Relaxed crystal structures

Ba2Sr5B4S13 (C2/c), relaxed in HSE06:
{"group": "C2/c", "cell": {"a": 9.906, "b": 23.498, "c": 9.887, "beta": 90.12}, "sites": [["Ba", "4e", 0, 0.0078, 0.25], ["Ba", "4e", 0, 0.3298, 0.25], ["Sr", "4e", 0, 0.5019, 0.25], ["Sr", "8f", 0.1067, 0.1712, 0.9765], ["Sr", "8f", 0.2269, 0.3276, 0.6437], ["B", "8f", 0.0988, 0.383, 0.9279], ["B", "8f", 0.1789, 0.1153, 0.65], ["S", "4e", 0, 0.2002, 0.25], ["S", "8f", 0.0488, 0.4182, 0.5059], ["S", "8f", 0.0943, 0.0778, 0.5143], ["S", "8f", 0.1037, 0.3048, 0.9322], ["S", "8f", 0.1813, 0.1937, 0.6472], ["S", "8f", 0.233, 0.4212, 0.8439], ["S", "8f", 0.2472, 0.0803, 0.7975]]}

Ba7B4S13 (C2/c), relaxed in HSE06:
{"group": "C2/c", "cell": {"a": 10.216, "b": 24.167, "c": 10.204, "beta": 90.03}, "sites": [["Ba", "4e", 0, 0.0025, 0.25], ["Ba", "4e", 0, 0.5061, 0.25], ["Ba", "4e", 0, 0.8317, 0.25], ["Ba", "8f", 0.106, 0.3279, 0.029], ["Ba", "8f", 0.2212, 0.1745, 0.3559], ["B", "8f", 0.0994, 0.1173, 0.0679], ["B", "8f", 0.1798, 0.3874, 0.3505], ["S", "4e", 0, 0.7051, 0.25], ["S", "8f", 0.0428, 0.0826, 0.4979], ["S", "8f", 0.0988, 0.1936, 0.0616], ["S", "8f", 0.0991, 0.4233, 0.4841], ["S", "8f", 0.1871, 0.3109, 0.3484], ["S", "8f", 0.2326, 0.0812, 0.1484], ["S", "8f", 0.2425, 0.4225, 0.2075]]}

Ba7B4S13 (C2/c), relaxed in HSEsol:
{"group": "C2/c", "cell": {"a": 10.061, "b": 23.821, "c": 10.063, "beta": 90.13}, "sites": [["Ba", "4e", 0, 0.0025, 0.25], ["Ba", "4e", 0, 0.5077, 0.25], ["Ba", "4e", 0, 0.8321, 0.25], ["Ba", "8f", 0.1059, 0.3277, 0.0299], ["Ba", "8f", 0.2205, 0.1748, 0.3559], ["B", "8f", 0.0995, 0.1169, 0.067], ["B", "8f", 0.1808, 0.3877, 0.3502], ["S", "4e", 0, 0.7049, 0.25], ["S", "8f", 0.0452, 0.082, 0.4991], ["S", "8f", 0.098, 0.194, 0.0612], ["S", "8f", 0.0999, 0.4239, 0.4857], ["S", "8f", 0.1875, 0.3102, 0.3473], ["S", "8f", 0.235, 0.0804, 0.1479], ["S", "8f", 0.2435, 0.4229, 0.205]]}

BaAgBiSe3 (P21/m), relaxed in HSE06:
{"group": "P2_1/m", "cell": {"a": 8.833, "b": 4.315, "c": 9.508, "beta": 104.68}, "sites": [["Ag", "2e", 0.085, 0.25, 0.0888], ["Ba", "2e", 0.1956, 0.25, 0.7483], ["Bi", "2e", 0.6737, 0.25, 0.6544], ["Se", "2e", 0.1069, 0.25, 0.3785], ["Se", "2e", 0.5562, 0.25, 0.3421], ["Se", "2e", 0.76, 0.25, 0.9811]]}

NaBaSbSe3 (P21/c), relaxed in HSE06:
{"group": "P2_1/c", "cell": {"a": 6.319, "b": 14.903, "c": 8.165, "beta": 105.3}, "sites": [["Na", "4e", 0.2489, 0.2127, 0.0724], ["Ba", "4e", 0.3262, 0.5799, 0.7222], ["Sb", "4e", 0.1242, 0.599, 0.1661], ["Se", "4e", 0.1977, 0.0418, 0.8571], ["Se", "4e", 0.2393, 0.7195, 0.3951], ["Se", "4e", 0.2948, 0.119, 0.3911]]}

NaBaSbSe3 (P21/c), relaxed in r2SCANh:
{"group": "P2_1/c", "cell": {"a": 6.322, "b": 14.865, "c": 8.156, "beta": 105.21}, "sites": [["Na", "4e", 0.2453, 0.2127, 0.0713], ["Ba", "4e", 0.3283, 0.5804, 0.7241], ["Sb", "4e", 0.1255, 0.5976, 0.1669], ["Se", "4e", 0.1971, 0.0434, 0.8586], ["Se", "4e", 0.2424, 0.7187, 0.3949], ["Se", "4e", 0.2927, 0.1194, 0.3908]]}

LiBa4CuO4(CO3)2 (I-42m), relaxed in HSE06:
{"group": "I-42m", "cell": {"a": 5.77, "c": 15.259}, "sites": [["Li", "2a", 0, 0, 0], ["Ba", "8h", 0, 0.5, 0.1169], ["Cu", "2b", 0, 0, 0.5], ["C", "4e", 0, 0, 0.2277], ["O", "4e", 0, 0, 0.1428], ["O", "8i", 0.1371, 0.1371, 0.268], ["O", "8i", 0.2257, 0.2257, 0.5017]]}

Ba2PbO3 (P-1), relaxed in HSE06:
{"group": "P-1", "cell": {"a": 6.017, "b": 6.579, "c": 7.207, "alpha": 90.17, "beta": 105.05, "gamma": 96.69}, "sites": [["Ba", "2i", 0.105, 0.2625, 0.1283], ["Ba", "2i", 0.2, 0.7922, 0.5013], ["Pb", "2i", 0.3882, 0.2939, 0.7641], ["O", "2i", 0.1146, 0.488, 0.745], ["O", "2i", 0.1357, 0.0413, 0.7948], ["O", "2i", 0.3457, 0.209, 0.464]]}

Ba2PbO3 (P21/c), relaxed in HSE06:
{"group": "P2_1/c", "cell": {"a": 5.701, "b": 11.258, "c": 7.874, "beta": 91.24}, "sites": [["Ba", "4e", 0.2526, 0.4196, 0.1497], ["Ba", "4e", 0.2523, 0.7649, 0.0756], ["Pb", "4e", 0.248, 0.0863, 0.1836], ["O", "4e", 0.6229, 0.1124, 0.1907], ["O", "4e", 0.2569, 0.927, 0.3681], ["O", "4e", 0.2054, 0.2252, 0.3757]]}

BaAgBiSe3 (Cmcm), relaxed in HSE06:
{"group": "Cmcm", "cell": {"a": 4.351, "b": 14.152, "c": 10.907}, "sites": [["Ba", "4c", 0, 0.7512, 0.25], ["Ag", "4c", 0, 0.4692, 0.25], ["Bi", "4a", 0, 0, 0], ["Se", "8f", 0, 0.3602, 0.0506], ["Se", "4c", 0, 0.0806, 0.25]]}

BaAgBiSe3 (P21/c), relaxed in HSE06:
{"group": "P2_1/c", "cell": {"a": 7.456, "b": 10.952, "c": 8.808, "beta": 106.94}, "sites": [["Ag", "4e", 0.0599, 0.2484, 0.0142], ["Ba", "4e", 0.4996, 0.2478, 0.8763], ["Bi", "4e", 0.0478, 0.5053, 0.7634], ["Se", "4e", 0.1623, 0.7473, 0.7903], ["Se", "4e", 0.2821, 0.0545, 0.5587], ["Se", "4e", 0.2885, 0.0541, 0.0857]]}
